Relaxed point defects in Y3RhNi2Sb3 (Pnma)

Each is one defect in a periodic cell, named by the atoms that it adds and removes. Nearby atoms may have rearranged, and its site needn't be the most stable one. Unless it was free, the lattice is the bulk crystal's, which may come from another functional.

One Y vacancy (Ni16Rh8Sb24Y23), relaxed in r2SCAN:
71
Lattice="-7.2033 0 7.65 0 0 15.3 0 13.3781 30.6001" pbc="T T T"
Sb -1.442 1.03 6.905
Y -3.674 1.21 9.191
Y -0.067 1.2 9.941
Sb -2.199 3.354 10.851
Ni -2.319 1.109 12.079
Sb -5.046 1.041 12.235
Y -3.57 3.381 13.721
Sb -1.465 1.041 14.532
Sb -1.463 5.663 14.556
Ni -5.907 1.11 14.688
Sb -5.796 3.339 15.941
Rh -1.468 3.345 15.889
Y -3.672 1.204 16.842
Y -3.679 5.519 16.858
Y -0.06 1.204 17.579
Y -0.074 5.532 17.618
Rh -5.088 3.336 18.547
Sb -2.186 3.345 18.493
Ni -2.389 5.544 19.739
Ni -2.307 1.118 19.752
Sb -5.04 1.035 19.905
Sb -5.073 5.653 19.88
Y -7.158 3.348 20.714
Y -3.533 3.365 21.38
Sb -1.343 5.703 22.128
Ni -5.928 5.584 22.328
Ni -5.914 1.111 22.356
Rh -1.505 3.368 23.526
Sb -5.805 3.365 23.588
Ni -1.311 7.78 23.604
Y -3.64 5.503 24.466
Y -0.073 5.5 25.204
Y -0.058 10.023 25.169
Sb -2.13 7.728 26.039
Ni -4.764 7.784 26.075
Rh -5.063 3.354 26.194
Ni -2.313 5.576 27.396
Rh -2.12 10.043 27.366
Sb -5.093 5.694 27.53
Y -7.15 3.331 28.367
Y -3.61 7.884 29.038
Ni -5.847 5.541 29.999
Sb -1.42 10.018 29.987
Rh -5.673 10.086 30.039
Ni -1.271 12.27 31.211
Sb -5.795 7.733 31.312
Ni -1.279 7.795 31.273
Y -3.665 10.02 32.188
Y -0.066 10.001 32.881
Sb -2.151 12.362 33.646
Sb -2.167 7.743 33.726
Ni -4.909 7.795 33.772
Ni -4.902 12.272 33.814
Sb -5.032 10.024 35.049
Rh -2.205 10.126 35.001
Y -7.137 7.884 35.986
Y -7.142 12.176 35.982
Y -3.454 7.876 36.655
Y -3.508 12.147 36.725
Sb -1.298 9.93 37.54
Rh -5.721 10.043 37.661
Ni -1.319 12.2 38.84
Sb -5.743 7.733 38.989
Sb -5.759 12.327 39.027
Y -3.622 10.024 39.803
Sb -2.152 12.332 41.308
Ni -4.856 12.255 41.47
Sb -5.067 9.979 42.693
Y -7.138 12.179 43.62
Y -3.555 12.145 44.345
Sb -5.767 12.348 46.673
